Relaxed structures: Cmcm YGe3(010) on Pm-3m TiRu(100)

5 cells of YGe3(010) on 8 of TiRu(100), with [201] along [011]; the film is strained by −0.3% and −3.1% in the plane and +1.2% along its normal. The learned potential PET-MAD placed the film on the substrate, for up to three pairs of terminations. DFT then relaxed up to 6 Å on each side of the interface, with the rest of the substrate held and the rest of the film rigid, and the same atoms of each slab alone.

The interface (60 Ge, 32 Ru, 32 Ti and 20 Y atoms), relaxed in r2SCAN+rVV10:
144
Lattice="6.1272 6.1272 0 -6.1272 6.1272 0 0 0 44.8" pbc="T T F"
Ti 0.002 0.002 6.637
Ti -3.061 3.066 6.637
Ti 0.002 3.066 6.637
Ti 3.066 3.066 6.637
Ti -3.061 6.13 6.637
Ti 0.002 6.13 6.637
Ti 3.066 6.13 6.637
Ti 0.002 9.193 6.637
Ru -1.531 4.591 8.049
Ru 1.532 4.591 8.049
Ru -4.595 7.655 8.049
Ru -1.531 7.655 8.049
Ru 1.532 7.655 8.049
Ru 4.596 7.655 8.049
Ru -1.531 10.719 8.049
Ru 1.532 10.719 8.049
Ti 0.001 0 9.637
Ti -3.063 3.064 9.637
Ti 0.001 3.063 9.637
Ti 3.064 3.063 9.637
Ti -3.063 6.127 9.637
Ti 0.001 6.127 9.637
Ti 3.064 6.127 9.637
Ti 0.001 9.191 9.637
Ru -1.531 1.531 11.145
Ru -4.595 4.594 11.145
Ru -1.531 4.594 11.145
Ru 1.533 4.594 11.145
Ru -4.595 7.658 11.145
Ru -1.531 7.658 11.145
Ru 1.533 7.658 11.145
Ru -1.531 10.722 11.145
Ti 0.001 0 12.685
Ti -3.063 3.063 12.69
Ti 0 3.063 12.689
Ti 3.064 3.063 12.682
Ti -3.062 6.127 12.691
Ti 0.001 6.127 12.687
Ti 3.064 6.127 12.691
Ti 0.002 9.191 12.689
Ru -1.531 1.53 14.181
Ru 1.527 1.534 14.176
Ru -4.593 4.598 14.181
Ru -1.53 4.597 14.182
Ru 1.534 4.602 14.176
Ru -1.531 7.654 14.176
Ru 1.533 7.659 14.182
Ru -1.525 10.721 14.176
Ti 3.065 3.065 15.731
Ti 0.002 0.001 15.772
Ti -3.062 3.065 15.766
Ti -0.015 3.071 15.781
Ti -3.065 6.121 15.79
Ti 0.002 6.128 15.778
Ti 3.068 6.137 15.79
Ti 0.018 9.186 15.781
Ru 1.493 1.549 17.16
Ru -4.568 4.638 17.197
Ru -1.496 4.57 17.201
Ru 1.54 4.62 17.161
Ru -1.536 7.638 17.161
Ru 4.572 7.62 17.197
Ru 1.5 7.688 17.201
Ru -1.489 10.709 17.16
Ge 0.002 0.002 18.706
Ge 0.002 6.129 18.699
Ge 3.3 4.91 19.127
Ge -3.297 7.35 19.128
Ge -1.232 2.919 19.21
Ge 1.247 3.306 19.167
Ge -2.916 4.869 19.242
Ge 2.92 7.391 19.242
Ge -1.243 8.953 19.167
Ge 1.236 9.34 19.21
Y 0.591 1.809 21.471
Y 1.807 5.538 21.458
Y -1.802 6.723 21.458
Y -0.586 10.452 21.47
Y -3.061 3.067 21.614
Ge 3.066 3.067 22.49
Ge -0.601 4.289 22.515
Ge -4.279 5.531 22.514
Ge 4.283 6.73 22.514
Ge 0.605 7.972 22.515
Ge 0.002 0.004 24.076
Ge 1.228 3.68 24.076
Ge -2.449 4.905 24.076
Ge 2.453 7.356 24.076
Ge -1.223 8.582 24.076
Y -1.223 2.454 25.093
Y 3.679 4.905 25.093
Y 0.003 6.13 25.093
Y -3.673 7.356 25.093
Y 1.228 9.807 25.093
Ge 0.616 1.839 27.388
Ge -3.06 3.065 27.388
Ge 3.066 3.067 27.362
Ge -0.61 4.292 27.362
Ge -4.287 5.518 27.362
Ge 1.841 5.516 27.388
Ge -1.835 6.741 27.388
Ge 4.291 6.743 27.362
Ge 0.615 7.969 27.362
Ge -0.609 10.417 27.388
Ge -0.607 4.293 29.836
Ge -4.284 5.518 29.836
Ge 4.294 6.744 29.836
Ge 0.618 7.969 29.836
Ge -3.058 9.195 29.836
Ge 0.617 1.842 29.862
Ge -3.059 3.068 29.862
Ge 1.843 5.519 29.862
Ge -1.834 6.744 29.862
Ge -0.608 10.42 29.862
Y 0.003 0.004 32.131
Y 1.229 3.68 32.131
Y -2.447 4.905 32.131
Y 2.454 7.356 32.131
Y -1.222 8.582 32.131
Ge -1.222 2.455 33.15
Ge 3.679 4.906 33.15
Ge 0.003 6.131 33.15
Ge -3.673 7.357 33.15
Ge 1.228 9.808 33.15
Ge 0.618 1.839 34.728
Ge -3.058 3.064 34.728
Ge 1.843 5.515 34.728
Ge -1.833 6.741 34.728
Ge -0.608 10.417 34.728
Y -0.608 4.29 35.705
Y -4.284 5.515 35.705
Y 4.294 6.741 35.705
Y 0.617 7.966 35.705
Y -3.059 9.191 35.705
Ge -1.203 2.45 38.173
Ge 1.232 3.677 38.183
Ge -2.444 4.902 38.183
Ge 3.699 4.901 38.173
Ge -6.121 6.128 38.183
Ge 0.023 6.126 38.173
Ge -3.654 7.352 38.173
Ge 2.457 7.353 38.183
Ge -1.219 8.579 38.183
Ge 1.248 9.802 38.173

The strained slab of Cmcm YGe3(010) alone (60 Ge and 20 Y atoms), relaxed in r2SCAN+rVV10:
80
Lattice="6.1272 6.1272 0 -6.1272 6.1272 0 0 0 33.6" pbc="T T F"
Ge 2.827 6.655 6.833
Ge -2.484 4.448 7.107
Ge 0.437 6.107 7.14
Ge -3.901 7.574 7.09
Ge 1.193 10.136 7.077
Ge -1.553 2.198 7.326
Ge 1.258 3.65 7.306
Ge -0.803 8.754 7.261
Ge 3.644 4.468 7.461
Ge -5.892 6.234 7.608
Y -1.791 6.717 9.212
Y 0.538 1.914 9.772
Y 1.9 5.474 9.759
Y 3.01 9.221 9.789
Y -0.586 10.456 9.794
Ge -0.636 4.371 10.688
Ge -4.241 5.602 10.689
Ge 4.28 6.763 10.727
Ge 0.583 7.911 10.688
Ge -3.031 9.125 10.673
Ge 0.006 0.01 12.271
Ge 1.232 3.686 12.271
Ge -2.445 4.912 12.271
Ge 2.457 7.363 12.271
Ge -1.219 8.588 12.271
Y -1.219 2.461 13.288
Y 3.683 4.911 13.288
Y 0.007 6.137 13.288
Y -3.67 7.362 13.288
Y 1.232 9.813 13.288
Ge 0.62 1.846 15.583
Ge -3.057 3.071 15.583
Ge 3.07 3.073 15.557
Ge -0.607 4.299 15.557
Ge -4.283 5.524 15.557
Ge 1.845 5.522 15.583
Ge -1.831 6.747 15.583
Ge 4.295 6.75 15.557
Ge 0.619 7.975 15.557
Ge -0.606 10.424 15.583
Ge 3.073 3.074 18.031
Ge -0.604 4.299 18.031
Ge -4.28 5.525 18.031
Ge 4.298 6.75 18.031
Ge 0.622 7.976 18.031
Ge 0.621 1.849 18.057
Ge -3.055 3.074 18.057
Ge 1.846 5.525 18.057
Ge -1.83 6.75 18.057
Ge -0.604 10.427 18.057
Y 0.007 0.01 20.326
Y 1.233 3.686 20.326
Y -2.444 4.912 20.326
Y 2.458 7.363 20.326
Y -1.218 8.588 20.326
Ge -1.219 2.462 21.345
Ge 3.683 4.912 21.345
Ge 0.007 6.138 21.345
Ge -3.67 7.363 21.345
Ge 1.232 9.814 21.345
Ge 0.622 1.845 22.923
Ge -3.055 3.071 22.923
Ge 1.847 5.522 22.923
Ge -1.829 6.747 22.923
Ge -0.604 10.424 22.923
Y -0.604 4.296 23.9
Y -4.281 5.521 23.9
Y 4.297 6.747 23.9
Y 0.621 7.972 23.9
Y -3.055 9.198 23.9
Ge -1.199 2.456 26.368
Ge 1.236 3.683 26.378
Ge -2.441 4.909 26.378
Ge 3.703 4.907 26.368
Ge -6.117 6.134 26.378
Ge 0.026 6.133 26.368
Ge -3.65 7.358 26.368
Ge 2.461 7.359 26.378
Ge -1.215 8.585 26.378
Ge 1.252 9.809 26.368

The interface (60 Ge, 32 Ru, 32 Ti and 20 Y atoms), relaxed in r2SCAN+rVV10:
144
Lattice="6.1272 6.1272 0 -6.1272 6.1272 0 0 0 44.8" pbc="T T F"
Ru -1.532 1.531 6.555
Ru 1.532 1.531 6.555
Ru -4.595 4.595 6.555
Ru -1.532 4.595 6.555
Ru 1.532 4.595 6.555
Ru 4.596 4.595 6.555
Ru -1.532 7.658 6.555
Ru 1.532 7.658 6.555
Ti -0.002 3.061 7.786
Ti 3.062 3.061 7.786
Ti -3.065 6.125 7.786
Ti -0.002 6.125 7.786
Ti 3.062 6.125 7.786
Ti 6.126 6.125 7.786
Ti -0.002 9.188 7.786
Ti 3.062 9.188 7.786
Ru -1.532 1.531 9.434
Ru 1.532 1.531 9.434
Ru -4.596 4.595 9.434
Ru -1.532 4.595 9.434
Ru 1.532 4.595 9.434
Ru 4.595 4.595 9.434
Ru -1.532 7.658 9.434
Ru 1.531 7.658 9.434
Ti -0.002 3.063 10.895
Ti 3.062 3.063 10.895
Ti -3.065 6.126 10.895
Ti -0.002 6.126 10.895
Ti 3.062 6.126 10.895
Ti 6.125 6.126 10.895
Ti -0.002 9.19 10.895
Ti 3.062 9.19 10.895
Ru 1.529 1.531 12.456
Ru -1.534 4.596 12.455
Ru 1.53 4.595 12.482
Ru 4.595 4.594 12.455
Ru -1.533 7.659 12.492
Ru 1.532 7.66 12.455
Ru 4.594 7.659 12.497
Ru 1.53 10.722 12.482
Ti 0.011 0.02 13.984
Ti 3.045 3.046 13.98
Ti -0.022 3.081 13.98
Ti -3.048 6.113 13.982
Ti 0.015 6.146 13.98
Ti 3.082 6.111 13.979
Ti -0.019 9.206 13.983
Ti 3.049 9.172 13.984
Ru 1.525 1.528 15.433
Ru -1.533 4.599 15.432
Ru 4.594 4.594 15.432
Ru 1.535 7.666 15.433
Ru -1.534 1.533 15.619
Ru -4.597 4.596 15.573
Ru 1.53 4.597 15.568
Ru -1.533 7.66 15.6
Ti 2.727 2.773 17.12
Ti -0.255 3.411 17.111
Ti -2.779 5.787 17.149
Ti 3.314 5.784 17.109
Ti -5.779 6.378 17.139
Ti 0.333 6.422 17.119
Ti 2.71 8.943 17.14
Ti -0.29 9.535 17.151
Ge -1.533 1.534 18.91
Ge -1.533 7.661 19.02
Ge 1.028 2.758 19.299
Ge -2.68 4.053 19.292
Ge 3.387 4.083 19.281
Ge -0.326 5.113 19.281
Ge 2.034 6.44 19.299
Ge -4.038 6.527 19.274
Ge 0.971 8.798 19.275
Ge -0.386 11.271 19.293
Y 0.305 0.916 21.547
Y 2.756 8.281 21.547
Y -2.146 5.827 21.561
Y -0.92 9.497 21.561
Y 1.531 4.599 21.662
Ge -0.927 3.362 22.627
Ge -4.597 4.599 22.63
Ge 3.988 5.835 22.627
Ge 0.304 7.058 22.632
Ge -3.371 8.267 22.632
Ge 0.918 2.761 24.187
Ge -2.759 3.986 24.187
Ge 2.143 6.437 24.187
Ge -1.533 7.662 24.187
Ge -0.308 11.339 24.187
Y -1.533 1.535 25.204
Y 3.369 3.986 25.204
Y -0.307 5.211 25.204
Y -3.984 6.437 25.204
Y 0.918 8.888 25.204
Ge 0.306 0.92 27.499
Ge -0.921 3.373 27.473
Ge -4.597 4.599 27.473
Ge 1.531 4.596 27.499
Ge -2.145 5.822 27.499
Ge 3.981 5.824 27.473
Ge 0.305 7.049 27.473
Ge -3.371 8.275 27.473
Ge 2.757 8.273 27.499
Ge -0.92 9.498 27.499
Ge -0.918 3.374 29.947
Ge -4.594 4.599 29.947
Ge 3.984 5.824 29.947
Ge 0.308 7.05 29.947
Ge -3.369 8.275 29.947
Ge 0.307 0.923 29.973
Ge 1.533 4.599 29.973
Ge -2.144 5.825 29.973
Ge 2.758 8.276 29.973
Ge -0.918 9.501 29.973
Y 0.919 2.761 32.242
Y -2.758 3.986 32.242
Y 2.144 6.437 32.242
Y -1.532 7.663 32.242
Y -0.307 11.339 32.242
Ge -1.533 1.536 33.261
Ge 3.369 3.987 33.261
Ge -0.307 5.212 33.261
Ge -3.984 6.438 33.261
Ge 0.918 8.889 33.261
Ge 0.308 0.92 34.839
Ge 1.533 4.596 34.839
Ge -2.143 5.822 34.839
Ge 2.758 8.273 34.839
Ge -0.918 9.498 34.839
Y -0.918 3.37 35.816
Y -4.595 4.596 35.816
Y 3.983 5.821 35.816
Y 0.307 7.047 35.816
Y -3.369 8.272 35.816
Ge -1.513 1.531 38.284
Ge 0.922 2.758 38.294
Ge -2.755 3.983 38.294
Ge 3.389 3.982 38.284
Ge -0.287 5.207 38.284
Ge -3.964 6.432 38.284
Ge 2.147 6.434 38.294
Ge -1.529 7.659 38.294
Ge 0.938 8.883 38.284
Ge -0.304 11.336 38.294

The interface (60 Ge, 32 Ru, 32 Ti and 20 Y atoms), relaxed in r2SCAN+rVV10:
144
Lattice="6.1272 6.1272 0 -6.1272 6.1272 0 0 0 44.8" pbc="T T F"
Ti 0.002 0.002 6.856
Ti -3.061 3.066 6.856
Ti 0.002 3.066 6.856
Ti 3.066 3.066 6.856
Ti -3.061 6.13 6.856
Ti 0.002 6.13 6.856
Ti 3.066 6.13 6.856
Ti 0.002 9.193 6.856
Ru -1.531 4.591 8.268
Ru 1.532 4.591 8.268
Ru -4.595 7.655 8.268
Ru -1.531 7.655 8.268
Ru 1.532 7.655 8.268
Ru 4.596 7.655 8.268
Ru -1.531 10.719 8.268
Ru 1.532 10.719 8.268
Ti 0.001 0 9.856
Ti -3.063 3.064 9.856
Ti 0.001 3.063 9.856
Ti 3.064 3.063 9.856
Ti -3.063 6.127 9.856
Ti 0.001 6.127 9.856
Ti 3.064 6.127 9.856
Ti 0.001 9.191 9.856
Ru -1.531 1.531 11.364
Ru -4.595 4.594 11.364
Ru -1.531 4.594 11.364
Ru 1.533 4.594 11.364
Ru -4.595 7.658 11.364
Ru -1.531 7.658 11.364
Ru 1.533 7.658 11.364
Ru -1.531 10.722 11.364
Ti -3.063 3.062 12.905
Ti 0 3.063 12.892
Ti 3.064 3.063 12.905
Ti -6.126 6.127 12.905
Ti -3.063 6.127 12.894
Ti 0 6.126 12.905
Ti 3.064 6.127 12.894
Ti 0 9.19 12.894
Ru -4.592 4.594 14.41
Ru -1.532 4.598 14.408
Ru 1.535 4.594 14.408
Ru 4.597 4.598 14.409
Ru -4.596 7.655 14.408
Ru -1.535 7.66 14.409
Ru 1.53 7.655 14.409
Ru 4.592 7.659 14.408
Ti -0.001 3.063 15.94
Ti -0.001 9.19 15.946
Ti -3.064 6.127 15.965
Ti 0 6.127 16.001
Ti 3.063 6.127 15.964
Ti 6.126 6.126 16.001
Ti -3.063 9.191 16
Ti 3.062 9.19 16
Ru -4.564 4.574 17.422
Ru -1.514 4.621 17.421
Ru 1.557 4.577 17.419
Ru 4.615 4.627 17.421
Ru -4.614 7.633 17.42
Ru 1.511 7.627 17.421
Ru -1.564 7.68 17.422
Ru 4.569 7.677 17.419
Ge -3.064 6.127 18.828
Ge 3.063 6.127 18.829
Ge -0.129 1.205 19.379
Ge 1.868 2.936 19.378
Ge -1.87 3.191 19.378
Ge 0.128 4.921 19.379
Ge -0.128 7.334 19.388
Ge 1.847 9.063 19.388
Ge -1.849 9.318 19.388
Ge 0.127 11.047 19.389
Ge -3.065 6.126 21.424
Ge 3.063 6.126 21.445
Ge -0.607 1.22 21.811
Ge 1.846 2.46 21.823
Ge -1.848 3.666 21.823
Ge 0.604 4.905 21.811
Ge -0.64 7.378 21.823
Ge 1.803 8.561 21.813
Ge -1.805 9.819 21.812
Ge 0.637 11.003 21.823
Y 2.45 4.288 24.04
Y -1.227 5.514 24.04
Y -4.903 6.739 24.04
Y 3.675 7.965 24.04
Y -0.001 9.19 24.04
Ge -0.002 3.064 25.058
Ge -3.678 4.289 25.058
Ge 4.9 5.514 25.058
Ge 1.224 6.74 25.058
Ge -2.453 7.965 25.058
Ge 1.836 2.45 26.638
Ge -1.84 3.676 26.638
Ge 3.061 6.126 26.638
Ge -0.615 7.352 26.638
Ge 0.61 11.028 26.638
Y -0.615 1.224 27.655
Y 0.611 4.901 27.655
Y -3.065 6.126 27.655
Y 1.836 8.577 27.655
Y -1.84 9.803 27.655
Ge -0.002 3.063 29.924
Ge -3.679 4.288 29.924
Ge 4.899 5.513 29.924
Ge 1.223 6.739 29.924
Ge -2.453 7.964 29.924
Ge 2.449 4.286 29.95
Ge -1.227 5.511 29.95
Ge -4.903 6.737 29.95
Ge 3.675 7.962 29.95
Ge -0.002 9.188 29.95
Ge 0 3.063 32.398
Ge -3.676 4.288 32.398
Ge 2.451 4.289 32.424
Ge -1.226 5.514 32.424
Ge 4.902 5.514 32.398
Ge -4.902 6.74 32.424
Ge 1.226 6.739 32.398
Ge -2.45 7.965 32.398
Ge 3.676 7.965 32.424
Ge 0 9.191 32.424
Y 1.837 2.45 34.675
Y -1.839 3.675 34.675
Y 3.063 6.126 34.675
Y -0.614 7.352 34.675
Y 0.612 11.028 34.675
Ge -0.614 1.227 35.678
Ge 0.611 4.903 35.678
Ge -3.065 6.128 35.678
Ge 1.837 8.579 35.678
Ge -1.839 9.805 35.678
Ge 2.45 4.291 37.361
Ge -1.227 5.516 37.361
Ge -4.903 6.742 37.361
Ge 3.675 7.967 37.361
Ge -0.001 9.193 37.361
Y -0.001 3.067 37.987
Y -3.678 4.292 37.987
Y 4.9 5.518 37.987
Y 1.224 6.743 37.987
Y -2.452 7.969 37.987

The strained slab of Cmcm YGe3(010) alone (60 Ge and 20 Y atoms), relaxed in r2SCAN+rVV10:
80
Lattice="6.1272 6.1272 0 -6.1272 6.1272 0 0 0 32" pbc="T T F"
Ge -0.612 1.222 6.631
Ge 0.613 4.898 6.631
Ge -3.063 6.124 6.63
Ge 1.839 8.574 6.63
Ge -1.837 9.8 6.631
Ge 1.838 2.447 6.663
Ge -1.837 3.672 6.663
Ge 3.064 6.123 6.663
Ge -0.612 7.349 6.663
Ge 0.613 11.025 6.663
Ge -0.613 1.223 9.09
Ge 1.838 2.449 9.125
Ge -1.839 3.674 9.126
Ge 0.613 4.899 9.09
Ge -3.064 6.125 9.089
Ge 3.063 6.125 9.125
Ge -0.613 7.351 9.125
Ge 1.838 8.576 9.089
Ge -1.838 9.801 9.089
Ge 0.613 11.027 9.126
Y 2.45 4.288 11.426
Y -1.226 5.513 11.426
Y -4.902 6.739 11.426
Y 3.676 7.964 11.426
Y 0 9.19 11.426
Ge -0.001 3.063 12.445
Ge -3.677 4.288 12.445
Ge 4.901 5.514 12.445
Ge 1.225 6.739 12.445
Ge -2.452 7.965 12.445
Ge 1.837 2.45 14.024
Ge -1.839 3.675 14.024
Ge 3.062 6.126 14.024
Ge -0.614 7.351 14.024
Ge 0.611 11.028 14.024
Y -0.614 1.224 15.042
Y 0.612 4.9 15.042
Y -3.064 6.125 15.042
Y 1.837 8.576 15.042
Y -1.839 9.802 15.042
Ge -0.001 3.062 17.311
Ge -3.678 4.287 17.311
Ge 2.45 4.285 17.337
Ge -1.226 5.511 17.337
Ge 4.9 5.513 17.311
Ge -4.902 6.736 17.337
Ge 1.224 6.738 17.311
Ge -2.452 7.964 17.311
Ge 3.676 7.961 17.337
Ge -0.001 9.187 17.337
Ge 0.001 3.062 19.784
Ge -3.675 4.288 19.784
Ge 2.452 4.288 19.81
Ge -1.225 5.513 19.81
Ge 4.903 5.513 19.784
Ge -4.901 6.739 19.81
Ge 1.227 6.739 19.784
Ge -2.449 7.964 19.784
Ge 3.677 7.964 19.81
Ge 0.001 9.19 19.81
Y 1.838 2.449 22.062
Y -1.838 3.675 22.062
Y 3.064 6.126 22.062
Y -0.613 7.351 22.062
Y 0.613 11.027 22.062
Ge -0.613 1.226 23.065
Ge 0.612 4.902 23.065
Ge -3.064 6.128 23.065
Ge 1.838 8.579 23.065
Ge -1.839 9.804 23.065
Ge 2.45 4.29 24.747
Ge -1.226 5.516 24.747
Ge -4.902 6.741 24.747
Ge 3.676 7.967 24.747
Ge 0 9.192 24.747
Y 0 3.066 25.374
Y -3.677 4.292 25.374
Y 4.901 5.517 25.374
Y 1.225 6.743 25.374
Y -2.451 7.968 25.374
